Relaxed structures: F-43m AlP(100) on P63/mmc MoSe2(0001)

6 cells of AlP(100) on 10 of MoSe2(0001), with [010] along [1-100]; the film is strained by +4.9% and +1.0% in the plane and −2.8% along its normal. The learned potential PET-MAD placed the film on the substrate, for up to three pairs of terminations. DFT then relaxed up to 6 Å on each side of the interface, with the rest of the substrate held and the rest of the film rigid, and the same atoms of each slab alone.

The interface (42 Al, 40 Mo, 42 P and 80 Se atoms), relaxed in r2SCAN+rVV10:
204
Lattice="0 5.733 0 -16.5498 0 0 0 0 56" pbc="T T F"
Se -14.89 0.955 6.881
Se -11.58 0.955 6.881
Se -8.27 0.955 6.881
Se -4.96 0.955 6.881
Se -1.65 0.955 6.881
Se -16.545 3.822 6.881
Se -13.235 3.822 6.881
Se -9.925 3.822 6.881
Se -6.615 3.822 6.881
Se -3.305 3.822 6.881
Mo -16.547 1.91 8.536
Mo -13.237 1.91 8.536
Mo -9.927 1.91 8.536
Mo -6.617 1.91 8.536
Mo -3.307 1.91 8.536
Mo -14.892 4.777 8.536
Mo -11.582 4.777 8.536
Mo -8.272 4.777 8.536
Mo -4.962 4.777 8.536
Mo -1.652 4.777 8.536
Se -14.892 0.954 10.185
Se -11.582 0.954 10.185
Se -8.273 0.954 10.185
Se -4.963 0.954 10.185
Se -1.653 0.954 10.185
Se -16.547 3.821 10.185
Se -13.237 3.821 10.185
Se -9.928 3.821 10.185
Se -6.617 3.821 10.185
Se -3.308 3.821 10.185
Se -13.24 1.911 13.47
Se -9.93 1.911 13.47
Se -6.62 1.911 13.47
Se -3.31 1.911 13.47
Se 0 1.911 13.47
Se -14.895 4.777 13.47
Se -11.585 4.777 13.47
Se -8.275 4.777 13.47
Se -4.965 4.777 13.47
Se -1.655 4.777 13.47
Mo -14.895 0.956 15.129
Mo -11.585 0.956 15.129
Mo -8.275 0.956 15.129
Mo -4.965 0.956 15.129
Mo -1.655 0.956 15.129
Mo -13.24 3.822 15.129
Mo -9.93 3.822 15.129
Mo -6.62 3.822 15.129
Mo -3.31 3.822 15.129
Mo 0 3.822 15.129
Se -13.24 1.911 16.788
Se -9.93 1.911 16.788
Se -6.62 1.911 16.788
Se -3.31 1.911 16.788
Se 0 1.911 16.788
Se -14.895 4.777 16.788
Se -11.585 4.777 16.788
Se -8.275 4.777 16.788
Se -4.965 4.777 16.788
Se -1.655 4.777 16.788
Se -14.895 0.956 20.032
Se -11.585 0.956 20.032
Se -8.275 0.956 20.032
Se -4.965 0.956 20.032
Se -1.655 0.956 20.032
Se -13.24 3.822 20.032
Se -9.93 3.822 20.032
Se -6.62 3.822 20.032
Se -3.31 3.822 20.032
Se 0 3.822 20.032
Mo -13.24 1.911 21.692
Mo -9.93 1.911 21.692
Mo -6.62 1.911 21.692
Mo -3.31 1.911 21.692
Mo 0 1.911 21.692
Mo -14.895 4.777 21.692
Mo -11.585 4.777 21.692
Mo -8.275 4.777 21.692
Mo -4.965 4.777 21.692
Mo -1.655 4.777 21.692
Se -14.895 0.956 23.351
Se -11.585 0.956 23.351
Se -8.275 0.956 23.351
Se -4.965 0.956 23.351
Se -1.655 0.956 23.351
Se -13.24 3.822 23.351
Se -9.93 3.822 23.351
Se -6.62 3.822 23.351
Se -3.31 3.822 23.351
Se 0 3.822 23.351
Se -13.25 1.913 26.62
Se -9.934 1.922 26.576
Se -6.607 1.933 26.621
Se -3.306 1.91 26.61
Se -0.007 1.915 26.607
Se -14.905 4.788 26.599
Se -11.594 4.778 26.583
Se -8.273 4.801 26.583
Se -4.953 4.792 26.602
Se -1.658 4.782 26.61
Mo -11.565 0.946 28.245
Mo -8.295 0.974 28.241
Mo -9.931 3.833 28.238
Mo -14.915 0.951 28.268
Mo -4.948 0.951 28.274
Mo -1.656 0.958 28.271
Mo -13.246 3.845 28.258
Mo -3.312 3.818 28.267
Mo 0.001 3.828 28.262
Mo -6.622 3.869 28.255
Se -13.215 1.901 29.895
Se -9.938 1.93 29.903
Se -6.633 1.946 29.893
Se -3.303 1.907 29.937
Se -0.009 1.925 29.929
Se -14.906 4.785 29.928
Se -11.578 4.771 29.91
Se -8.293 4.812 29.904
Se -4.952 4.777 29.931
Se -1.657 4.776 29.933
Al -12.724 1.904 32.528
Al -7.085 1.898 32.527
P -11.175 0.371 33.045
P -8.641 3.425 33.039
P -5.608 0.335 33.115
P -0.152 0.353 33.114
P -3.109 3.439 33.117
P -14.205 3.463 33.115
Al -1.631 1.896 33.782
Al -15.335 1.81 34.443
Al -9.906 1.897 34.416
Al -4.474 1.982 34.445
Al -12.644 4.755 34.421
Al -7.169 4.773 34.419
Al -1.63 4.762 34.43
P -13.995 0.431 35.82
P -8.546 0.457 35.772
P -3.004 0.526 35.762
P -11.266 3.336 35.773
P -0.257 3.264 35.762
P -5.818 3.361 35.818
Al -12.639 1.907 37.112
Al -7.173 1.885 37.111
Al -15.409 4.762 37.108
Al -9.905 4.763 37.109
Al -4.403 4.761 37.108
Al -1.631 1.895 37.154
P -11.285 0.463 38.444
P -5.768 0.463 38.444
P -0.251 0.463 38.444
P -14.043 3.329 38.444
P -8.526 3.329 38.444
P -3.01 3.329 38.444
Al -15.422 1.896 39.772
Al -9.905 1.896 39.772
Al -4.389 1.896 39.772
Al -12.664 4.763 39.772
Al -7.147 4.763 39.772
Al -1.631 4.763 39.772
P -14.043 0.463 41.099
P -8.526 0.463 41.099
P -3.01 0.463 41.099
P -11.285 3.329 41.099
P -5.768 3.329 41.099
P -0.251 3.329 41.099
Al -12.664 1.896 42.427
Al -7.147 1.896 42.427
Al -1.631 1.896 42.427
Al -15.422 4.763 42.427
Al -9.905 4.763 42.427
Al -4.389 4.763 42.427
P -11.285 0.463 43.754
P -5.768 0.463 43.754
P -0.251 0.463 43.754
P -14.043 3.329 43.754
P -8.526 3.329 43.754
P -3.01 3.329 43.754
Al -15.425 1.898 45.07
Al -9.909 1.898 45.07
Al -4.392 1.898 45.07
Al -12.666 4.765 45.095
Al -7.149 4.765 45.095
Al -1.632 4.765 45.095
P -14.061 0.475 46.411
P -8.544 0.475 46.411
P -3.028 0.475 46.411
P -11.271 3.322 46.411
P -5.755 3.322 46.411
P -0.238 3.322 46.411
Al -12.67 1.9 47.753
Al -7.154 1.9 47.753
Al -1.637 1.9 47.753
Al -15.429 4.771 47.77
Al -9.913 4.771 47.77
Al -4.396 4.771 47.77
Al -15.424 1.897 48.994
Al -9.907 1.897 48.994
Al -4.391 1.897 48.994
P -11.44 0.333 49.125
P -5.923 0.333 49.125
P -0.407 0.333 49.125
P -13.902 3.469 49.124
P -8.385 3.469 49.124
P -2.869 3.469 49.124

The strained slab of F-43m AlP(100) alone (42 Al and 42 P atoms), relaxed in r2SCAN+rVV10:
84
Lattice="0 5.733 0 -16.5498 0 0 0 0 30.24" pbc="T T F"
P -11.132 0.317 7.083
P -5.615 0.316 7.084
P -0.099 0.316 7.084
P -14.2 3.464 7.084
P -8.683 3.463 7.084
P -3.167 3.463 7.085
Al -12.668 1.888 7.161
Al -7.152 1.887 7.16
Al -1.635 1.888 7.163
Al -12.665 4.756 8.445
Al -7.149 4.755 8.445
Al -1.632 4.756 8.445
Al -15.425 1.891 8.467
Al -9.909 1.89 8.467
Al -4.392 1.891 8.466
P -14.034 0.462 9.809
P -8.517 0.463 9.809
P -3.001 0.463 9.809
P -11.298 3.318 9.811
P -5.781 3.318 9.81
P -0.264 3.318 9.81
Al -12.665 1.889 11.145
Al -7.148 1.889 11.145
Al -1.632 1.889 11.145
Al -15.423 4.756 11.127
Al -9.906 4.755 11.127
Al -4.39 4.755 11.127
P -11.286 0.455 12.463
P -5.769 0.455 12.463
P -0.253 0.455 12.463
P -14.044 3.322 12.463
P -8.527 3.322 12.463
P -3.011 3.322 12.463
Al -15.423 1.889 13.791
Al -9.907 1.889 13.791
Al -4.39 1.889 13.791
Al -12.665 4.755 13.791
Al -7.148 4.755 13.791
Al -1.632 4.755 13.791
P -14.044 0.455 15.118
P -8.527 0.455 15.118
P -3.011 0.455 15.118
P -11.286 3.322 15.118
P -5.769 3.322 15.118
P -0.253 3.322 15.118
Al -12.665 1.889 16.446
Al -7.148 1.889 16.446
Al -1.632 1.889 16.446
Al -15.423 4.755 16.446
Al -9.907 4.755 16.446
Al -4.39 4.755 16.446
P -11.286 0.455 17.773
P -5.769 0.455 17.773
P -0.253 0.455 17.773
P -14.044 3.322 17.773
P -8.527 3.322 17.773
P -3.011 3.322 17.773
Al -15.427 1.891 19.089
Al -9.91 1.891 19.089
Al -4.394 1.891 19.089
Al -12.667 4.757 19.114
Al -7.15 4.757 19.114
Al -1.634 4.757 19.114
P -14.062 0.468 20.43
P -8.545 0.468 20.43
P -3.029 0.468 20.43
P -11.273 3.315 20.43
P -5.756 3.315 20.43
P -0.239 3.315 20.43
Al -12.672 1.893 21.772
Al -7.155 1.893 21.772
Al -1.638 1.893 21.772
Al -15.43 4.764 21.789
Al -9.914 4.764 21.789
Al -4.397 4.764 21.789
Al -15.425 1.89 23.013
Al -9.909 1.89 23.013
Al -4.392 1.89 23.013
P -11.441 0.326 23.144
P -5.925 0.326 23.144
P -0.408 0.326 23.144
P -13.903 3.461 23.143
P -8.386 3.461 23.143
P -2.87 3.461 23.143

The interface (42 Al, 40 Mo, 42 P and 80 Se atoms), relaxed in r2SCAN+rVV10:
204
Lattice="0 5.733 0 -16.5498 0 0 0 0 60.48" pbc="T T F"
Se -14.89 0.955 7.693
Se -11.58 0.955 7.693
Se -8.27 0.955 7.693
Se -4.96 0.955 7.693
Se -1.65 0.955 7.693
Se -16.545 3.822 7.693
Se -13.235 3.822 7.693
Se -9.925 3.822 7.693
Se -6.615 3.822 7.693
Se -3.305 3.822 7.693
Mo -16.547 1.91 9.347
Mo -13.237 1.91 9.347
Mo -9.927 1.91 9.347
Mo -6.617 1.91 9.347
Mo -3.307 1.91 9.347
Mo -14.892 4.777 9.347
Mo -11.582 4.777 9.347
Mo -8.272 4.777 9.347
Mo -4.962 4.777 9.347
Mo -1.652 4.777 9.347
Se -14.892 0.954 10.996
Se -11.582 0.954 10.996
Se -8.273 0.954 10.996
Se -4.963 0.954 10.996
Se -1.653 0.954 10.996
Se -16.547 3.821 10.996
Se -13.237 3.821 10.996
Se -9.928 3.821 10.996
Se -6.617 3.821 10.996
Se -3.308 3.821 10.996
Se -13.24 1.911 14.281
Se -9.93 1.911 14.281
Se -6.62 1.911 14.281
Se -3.31 1.911 14.281
Se 0 1.911 14.281
Se -14.895 4.777 14.281
Se -11.585 4.777 14.281
Se -8.275 4.777 14.281
Se -4.965 4.777 14.281
Se -1.655 4.777 14.281
Mo -14.895 0.956 15.941
Mo -11.585 0.956 15.941
Mo -8.275 0.956 15.941
Mo -4.965 0.956 15.941
Mo -1.655 0.956 15.941
Mo -13.24 3.822 15.941
Mo -9.93 3.822 15.941
Mo -6.62 3.822 15.941
Mo -3.31 3.822 15.941
Mo 0 3.822 15.941
Se -13.24 1.911 17.6
Se -9.93 1.911 17.6
Se -6.62 1.911 17.6
Se -3.31 1.911 17.6
Se 0 1.911 17.6
Se -14.895 4.777 17.6
Se -11.585 4.777 17.6
Se -8.275 4.777 17.6
Se -4.965 4.777 17.6
Se -1.655 4.777 17.6
Se -14.895 0.956 20.844
Se -11.585 0.956 20.844
Se -8.275 0.956 20.844
Se -4.965 0.956 20.844
Se -1.655 0.956 20.844
Se -13.24 3.822 20.844
Se -9.93 3.822 20.844
Se -6.62 3.822 20.844
Se -3.31 3.822 20.844
Se 0 3.822 20.844
Mo -13.24 1.911 22.503
Mo -9.93 1.911 22.503
Mo -6.62 1.911 22.503
Mo -3.31 1.911 22.503
Mo 0 1.911 22.503
Mo -14.895 4.777 22.503
Mo -11.585 4.777 22.503
Mo -8.275 4.777 22.503
Mo -4.965 4.777 22.503
Mo -1.655 4.777 22.503
Se -14.895 0.956 24.163
Se -11.585 0.956 24.163
Se -8.275 0.956 24.163
Se -4.965 0.956 24.163
Se -1.655 0.956 24.163
Se -13.24 3.822 24.163
Se -9.93 3.822 24.163
Se -6.62 3.822 24.163
Se -3.31 3.822 24.163
Se 0 3.822 24.163
Se -13.244 1.917 27.398
Se -9.933 1.918 27.395
Se -6.622 1.915 27.397
Se -3.314 1.919 27.396
Se -0.002 1.914 27.393
Se -14.898 4.786 27.394
Se -11.59 4.787 27.394
Se -8.277 4.787 27.393
Se -4.969 4.788 27.394
Se -1.659 4.787 27.39
Mo -9.934 3.833 29.047
Mo -6.623 3.826 29.047
Mo -3.312 3.835 29.047
Mo -0.006 3.826 29.044
Mo -14.9 0.964 29.056
Mo -11.588 0.962 29.054
Mo -8.278 0.964 29.054
Mo -4.969 0.963 29.057
Mo -1.657 0.962 29.05
Mo -13.243 3.83 29.05
Se -13.242 1.921 30.71
Se -9.934 1.925 30.702
Se -6.623 1.918 30.716
Se -3.31 1.926 30.699
Se -0.006 1.919 30.71
Se -14.902 4.778 30.697
Se -11.588 4.784 30.712
Se -8.276 4.781 30.699
Se -4.97 4.782 30.706
Se -1.656 4.784 30.707
P -3.539 0.408 33.74
P -14.653 0.522 33.749
P -9.113 0.469 33.751
Al -13.592 1.52 35.409
Al -8.083 1.507 35.405
Al -2.563 1.499 35.396
Al -15.617 5.147 35.401
Al -10.105 5.139 35.409
Al -4.584 5.13 35.403
P -11.852 0.456 36.643
P -6.331 0.456 36.634
P -0.817 0.457 36.638
P -14.6 3.338 36.597
P -9.09 3.325 36.596
P -3.579 3.312 36.592
Al -15.997 1.915 37.957
Al -10.481 1.911 37.963
Al -4.965 1.905 37.964
Al -13.218 4.743 37.972
Al -7.699 4.737 37.962
Al -2.187 4.734 37.957
P -14.611 0.463 39.28
P -9.09 0.457 39.277
P -3.574 0.454 39.279
P -11.848 3.324 39.302
P -6.332 3.323 39.3
P -0.817 3.325 39.298
Al -13.229 1.891 40.617
Al -7.712 1.891 40.617
Al -2.195 1.891 40.617
Al -15.987 4.758 40.617
Al -10.47 4.758 40.617
Al -4.954 4.758 40.617
P -11.849 0.458 41.944
P -6.333 0.458 41.944
P -0.816 0.458 41.944
P -14.608 3.324 41.944
P -9.091 3.324 41.944
P -3.575 3.324 41.944
Al -15.987 1.891 43.272
Al -10.47 1.891 43.272
Al -4.954 1.891 43.272
Al -13.229 4.758 43.272
Al -7.712 4.758 43.272
Al -2.195 4.758 43.272
P -14.608 0.458 44.599
P -9.091 0.458 44.599
P -3.575 0.458 44.599
P -11.849 3.324 44.599
P -6.333 3.324 44.599
P -0.816 3.324 44.599
Al -13.229 1.891 45.927
Al -7.712 1.891 45.927
Al -2.195 1.891 45.927
Al -15.987 4.758 45.927
Al -10.47 4.758 45.927
Al -4.954 4.758 45.927
P -14.607 3.325 47.227
P -9.091 3.325 47.227
P -3.574 3.325 47.227
P -11.849 0.458 47.275
P -6.332 0.458 47.275
P -0.816 0.458 47.275
Al -15.966 1.924 48.568
Al -10.45 1.924 48.568
Al -4.933 1.924 48.568
Al -13.252 4.73 48.569
Al -7.736 4.73 48.569
Al -2.219 4.73 48.569
P -14.609 0.461 49.891
P -9.093 0.461 49.891
P -3.576 0.461 49.891
P -11.848 3.328 49.929
P -6.331 3.328 49.929
P -0.814 3.328 49.929
Al -12.86 1.514 51.118
Al -7.344 1.514 51.118
Al -1.827 1.514 51.118
Al -16.357 5.142 51.124
Al -10.841 5.142 51.124
Al -5.324 5.142 51.124
P -11.871 0.444 52.796
P -6.354 0.444 52.796
P -0.838 0.444 52.796

The strained slab of F-43m AlP(100) alone (42 Al and 42 P atoms), relaxed in r2SCAN+rVV10:
84
Lattice="0 5.733 0 -16.5498 0 0 0 0 33.6" pbc="T T F"
P -14.628 0.48 7.278
P -9.111 0.481 7.277
P -3.595 0.48 7.277
Al -13.592 1.509 8.928
Al -8.075 1.51 8.927
Al -2.559 1.509 8.927
Al -15.618 5.14 8.928
Al -10.101 5.141 8.928
Al -4.585 5.139 8.928
P -14.604 3.326 10.128
P -9.086 3.327 10.128
P -3.571 3.325 10.128
P -11.849 0.454 10.174
P -6.333 0.454 10.173
P -0.817 0.453 10.174
Al -15.998 1.911 11.494
Al -10.481 1.913 11.494
Al -4.965 1.912 11.494
Al -13.216 4.736 11.5
Al -7.699 4.737 11.5
Al -2.183 4.735 11.5
P -14.608 0.457 12.812
P -9.092 0.458 12.812
P -3.575 0.457 12.812
P -11.848 3.322 12.836
P -6.332 3.322 12.836
P -0.815 3.322 12.836
Al -13.228 1.889 14.149
Al -7.711 1.889 14.149
Al -2.195 1.889 14.149
Al -15.986 4.755 14.149
Al -10.47 4.755 14.149
Al -4.953 4.755 14.149
P -11.849 0.455 15.476
P -6.332 0.455 15.476
P -0.815 0.455 15.476
P -14.607 3.322 15.476
P -9.09 3.322 15.476
P -3.574 3.322 15.476
Al -15.986 1.889 16.804
Al -10.47 1.889 16.804
Al -4.953 1.889 16.804
Al -13.228 4.755 16.804
Al -7.711 4.755 16.804
Al -2.195 4.755 16.804
P -14.607 0.455 18.131
P -9.09 0.455 18.131
P -3.574 0.455 18.131
P -11.849 3.322 18.131
P -6.332 3.322 18.131
P -0.815 3.322 18.131
Al -13.228 1.889 19.459
Al -7.711 1.889 19.459
Al -2.195 1.889 19.459
Al -15.986 4.755 19.459
Al -10.47 4.755 19.459
Al -4.953 4.755 19.459
P -11.848 0.456 20.807
P -6.332 0.456 20.807
P -0.815 0.456 20.807
P -14.606 3.323 20.759
P -9.09 3.323 20.759
P -3.573 3.323 20.759
Al -15.965 1.922 22.1
Al -10.449 1.922 22.1
Al -4.932 1.922 22.1
Al -13.252 4.728 22.101
Al -7.735 4.728 22.101
Al -2.218 4.728 22.101
P -14.608 0.459 23.423
P -9.092 0.459 23.423
P -3.575 0.459 23.423
P -11.847 3.325 23.461
P -6.33 3.325 23.461
P -0.814 3.325 23.461
Al -12.86 1.512 24.65
Al -7.343 1.512 24.65
Al -1.826 1.512 24.65
Al -16.357 5.139 24.656
Al -10.84 5.139 24.656
Al -5.323 5.139 24.656
P -11.87 0.442 26.328
P -6.353 0.442 26.328
P -0.837 0.442 26.328
